Relaxed point defects in CoGe2 (Cmce)

Each is one defect in a periodic cell, named by the atoms that it adds and removes. Nearby atoms may have rearranged, and its site needn't be the most stable one. Unless it was free, the lattice is the bulk crystal's, which may come from another functional.

Mo in place of one Co atom (Co23Ge48Mo), relaxed in r2SCAN:
72
Lattice="10.7929 0 0 -5.3964 8.3997 5.6073 0 16.7995 22.429" pbc="T T T"
Co 9.566 0.001 0.001
Ge 5.414 0.886 0.891
Ge 8.103 1.389 1.401
Ge 2.781 1.504 1.503
Co 1.248 2.807 2.835
Co 9.525 2.827 2.818
Ge 0.004 4.722 3.693
Ge 2.699 4.202 4.213
Ge 8.095 4.214 4.213
Ge 5.371 4.7 4.707
Co -1.225 5.591 5.615
Co 1.279 5.594 5.608
Mo -3.996 8.396 5.612
Ge 5.34 6.416 6.493
Ge 2.712 6.993 6.999
Ge 8.187 6.92 7.146
Ge 0.023 6.489 7.536
Ge 5.335 9.29 7.595
Co 1.273 8.395 8.394
Co -1.223 8.434 8.479
Ge 5.352 7.503 9.311
Ge 0.026 10.329 9.308
Ge -2.71 9.805 9.833
Ge 2.685 9.816 9.815
Ge 5.374 10.314 10.342
Co 4.102 8.401 11.216
Co 6.623 8.402 11.215
Co -1.276 11.161 11.225
Co 1.252 11.231 11.214
Ge 0.039 9.287 12.088
Ge 5.39 12.09 12.099
Ge 2.687 9.805 12.62
Ge 8.083 9.772 12.604
Ge -2.701 12.577 12.614
Ge 2.692 12.598 12.615
Ge -0.005 12.073 13.133
Co 4.127 11.235 14.018
Co 6.641 11.205 13.998
Co -1.269 13.968 14.02
Co 1.245 13.999 14.043
Ge 5.39 13.13 14.906
Ge 2.696 12.626 15.426
Ge 8.089 12.605 15.424
Ge -2.709 15.398 15.419
Ge 2.688 15.432 15.436
Ge -0.005 13.114 15.939
Ge 5.434 15.916 15.951
Co 4.121 14.041 16.814
Co 6.649 13.972 16.824
Ge -0.022 14.89 17.697
Ge 2.686 15.399 18.204
Ge 8.081 15.387 18.224
Ge 5.422 14.875 18.73
Ge -0.043 17.7 18.728
Co 4.173 16.771 19.559
Co 6.669 16.808 19.645
Ge -0.06 15.913 20.444
Ge 5.42 18.715 20.503
Ge 2.788 18.282 20.899
Ge -2.682 18.21 21.04
Ge -0.051 18.783 21.547
Co 4.174 19.615 22.423
Co 6.677 19.608 22.431
Ge -0.025 20.502 23.33
Ge -2.696 21.001 23.825
Ge 2.699 20.99 23.825
Ge 5.4 20.481 24.346
Co -4.148 22.396 25.202
Co 4.128 22.375 25.222
Ge -2.616 23.701 26.529
Ge 2.705 23.814 26.638
Ge 0.017 24.318 27.148

Mo in place of one Ge atom (Co24Ge47Mo), relaxed in r2SCAN:
72
Lattice="10.7929 0 0 -5.3964 8.3997 5.6073 0 16.7995 22.429" pbc="T T T"
Co 1.306 0.032 0.03
Ge 5.383 0.882 0.88
Mo 2.702 1.391 1.403
Ge 8.098 1.389 1.404
Co 1.296 2.783 2.78
Co 9.553 2.803 2.817
Ge 0.005 4.725 3.688
Ge 2.703 4.23 4.22
Ge 8.1 4.21 4.211
Ge 5.402 4.72 4.726
Co -1.257 5.604 5.617
Co 1.262 5.605 5.607
Ge 5.395 6.479 6.491
Ge 2.702 6.989 7.01
Ge 8.098 6.99 7.011
Ge 0.008 6.479 7.529
Ge 5.417 9.282 7.533
Co -1.299 8.431 8.384
Co 1.241 8.397 8.419
Ge 5.396 7.519 9.296
Ge -0.003 10.321 9.291
Ge -2.705 9.813 9.813
Ge 2.7 9.812 9.821
Ge 5.393 10.322 10.342
Co 6.662 8.406 11.209
Co -1.26 11.199 11.206
Co 1.261 11.203 11.221
Ge 0 9.284 12.1
Ge 5.407 12.086 12.103
Ge 2.702 9.789 12.617
Ge 8.098 9.792 12.618
Ge -2.694 12.592 12.617
Ge 2.702 12.587 12.618
Ge -0.004 12.086 13.132
Co 4.142 11.202 14.013
Co 6.664 11.2 14.03
Co -1.255 14.004 14.021
Co 1.264 14.004 14.01
Ge 5.396 13.12 14.902
Ge 2.699 12.609 15.417
Ge 8.096 12.629 15.408
Ge -2.7 15.415 15.423
Ge 2.699 15.396 15.437
Ge 0.003 13.125 15.939
Ge 5.396 15.922 15.943
Co 4.142 14.002 16.82
Co 6.658 13.991 16.829
Co -1.256 16.798 16.828
Ge 0.008 14.883 17.703
Ge 2.701 15.389 18.225
Ge 8.098 15.386 18.225
Ge 5.394 14.883 18.746
Ge 0.007 17.683 18.743
Co 4.139 16.805 19.633
Co 6.66 16.799 19.622
Ge 0.009 15.923 20.507
Ge 5.407 18.722 20.501
Ge -2.693 18.212 21.021
Ge 2.712 18.213 21.03
Ge 0.011 18.721 21.552
Co 9.559 16.798 22.423
Co 6.643 19.603 22.417
Co 4.107 19.583 22.456
Ge 0.003 20.477 23.316
Ge -2.695 20.993 23.832
Ge 2.701 20.99 23.832
Ge 5.401 20.477 24.348
Co -4.135 22.401 25.237
Co 4.142 22.392 25.228
Ge -2.691 23.797 26.62
Ge 2.707 23.815 26.634
Ge 0.007 24.318 27.153
